Relaxed surfaces of Si7Ru (R-3)

Miller indices refer to the conventional cell with roughly a = 9.6 Å, c = 4.8 Å. A slab's termination, or an adsorbate's site, needn't be the most stable one. Unless it was free, the lattice is the bulk crystal's, which may come from another functional.

A (02-21) slab (8 Ru and 56 Si atoms), relaxed in r2SCAN:
64
Lattice="6.4302 0 0 1.9561 12.7108 0 0 0 26.9246" pbc="T T F"
Si 0.38 0.7 7.518
Si 2.169 2.573 7.915
Si 4.322 1.37 7.991
Si 2.985 9.138 7.975
Si 4.927 7.943 8.084
Si 4.375 5.788 8.849
Si 6.28 4.441 8.914
Ru 2.159 4.877 8.924
Ru 3.043 11.472 8.901
Si 7.258 10.743 8.989
Si 5.401 12.138 8.964
Si 2.112 7.318 9.37
Si 1.249 1.057 9.721
Si 6.552 8.601 9.657
Si 5.553 2.345 9.797
Si 4.228 9.709 9.948
Si 3.185 3.261 10.09
Si 1.006 5.113 11.016
Si 5.356 6.338 11.044
Si 2.01 11.558 11.077
Si 4.411 0.009 11.157
Si 2.932 8.04 11.557
Si 1.987 1.681 11.873
Ru 5.312 8.762 11.862
Ru 4.333 2.395 11.981
Si 7.663 9.584 12.191
Si 6.684 3.23 12.308
Si 4.301 4.788 12.506
Si 5.322 11.134 12.582
Si 2.286 6.056 12.743
Si 3.286 12.356 12.91
Si 6.408 7.439 13.362
Si 5.474 1.196 13.563
Si 4.122 8.99 14.015
Si 3.166 2.579 14.182
Si 2.086 10.213 14.343
Si 1.151 3.848 14.419
Si 5.198 5.406 14.617
Si 6.175 11.762 14.734
Ru 1.119 6.24 14.944
Si 3.465 6.955 15.052
Ru 2.096 12.584 15.062
Si 2.52 0.596 15.367
Si 7.472 8.626 15.767
Si 5.398 9.789 15.848
Si 6.527 2.298 15.88
Si 4.446 3.522 15.909
Si 2.267 5.375 16.835
Si 3.18 11.637 16.977
Si 6.329 6.291 17.128
Si 4.203 7.579 17.204
Si 5.33 0.034 17.267
Si 3.341 1.318 17.555
Si 6.58 10.604 17.936
Ru 3.294 3.758 18.001
Si 5.603 4.195 18.011
Si 2.007 9.208 17.96
Ru 4.365 9.874 18.024
Si 1.077 2.848 18.076
Si 0.525 0.693 18.841
Si 1.13 7.266 18.933
Si 4.424 12.208 18.949
Si 3.284 6.062 19.009
Si 5.072 7.935 19.406

A (02-21) slab (4 Ru and 28 Si atoms), relaxed in r2SCAN with the first 13 atoms held:
32
Lattice="6.4302 0 0 -0.9781 6.3554 0 0 0 26.2583" pbc="T T F"
Si 1.143 0.151 11.002
Si 5.724 4.301 11.165
Si 4.499 1.691 11.648
Ru 3.356 3.911 11.899
Si 2.212 6.132 12.15
Si 0.987 3.522 12.634
Si 0.116 1.317 12.796
Si 4.474 5.215 13.462
Si 3.38 2.758 14.129
Si 2.509 0.553 14.291
Si 0.306 4.299 14.774
Ru 0.14 0.164 15.025
Si 5.427 2.384 15.276
Si 5.716 0.255 7.364
Si 3.553 1.721 7.856
Si 4.436 4.027 7.899
Ru 1.152 1.274 8.824
Si 0.048 3.488 8.929
Si 1.187 5.522 8.903
Si 5.272 1.024 9.574
Si 3.36 5.103 9.718
Si 2.578 2.584 10.078
Si 3.206 6.113 15.794
Si 2.361 3.876 15.905
Si 0.861 1.371 16.914
Si -0.744 5.28 17.227
Si 4.684 3.124 17.492
Si 3.459 0.619 17.998
Ru 2.339 2.724 17.967
Si 1.452 4.887 18.019
Si 5.644 0.382 18.766
Si 0.09 2.49 18.906

A (12-32) slab (6 Ru and 42 Si atoms), relaxed in r2SCAN:
48
Lattice="6.4302 0 0 -2.237 10.5757 0 0 0 24.2259" pbc="T T F"
Si 0.526 10.421 7.241
Si -0.647 8.245 7.289
Si 1.702 6.904 7.393
Si 3.28 8.838 7.413
Si 4.979 3.095 7.532
Ru 5.07 0.657 7.599
Si 3.18 4.752 7.625
Si 0.984 1.351 7.686
Si 1.887 3.243 8.934
Si 3.577 1.396 9.097
Si -0.207 4.406 9.106
Si 4.122 6.027 9.397
Ru 0.016 6.876 9.355
Si -0.333 9.37 9.416
Si 4.063 10.564 9.525
Si 2.395 7.632 9.559
Si 5.335 3.204 11.038
Si 2.922 9.296 11.128
Si 0.636 1.566 11.184
Ru 2.985 2.36 11.162
Si 3.081 4.812 11.193
Si 0.846 10.457 11.188
Si -0.996 7.642 11.281
Si 1.069 6.056 11.436
Si -0.372 4.717 12.79
Si 1.694 3.13 12.945
Si 6.281 0.315 13.038
Si 4.046 5.961 13.033
Si 0.061 9.207 13.042
Si 4.205 1.477 13.098
Ru 4.143 8.412 13.064
Si 1.792 7.569 13.188
Si 3.065 0.208 14.701
Si 4.732 3.14 14.667
Si 1.03 1.402 14.81
Si 3.005 4.745 14.829
Ru 0.681 3.896 14.871
Si 0.904 6.366 15.12
Si 3.55 9.376 15.129
Si -1.19 7.529 15.292
Si -0.287 9.421 16.54
Si 3.947 6.02 16.601
Ru 2.058 10.115 16.627
Si 2.148 7.678 16.694
Si 3.847 1.934 16.813
Si 5.425 3.869 16.833
Si 1.344 2.527 16.937
Si 0.171 0.352 16.985
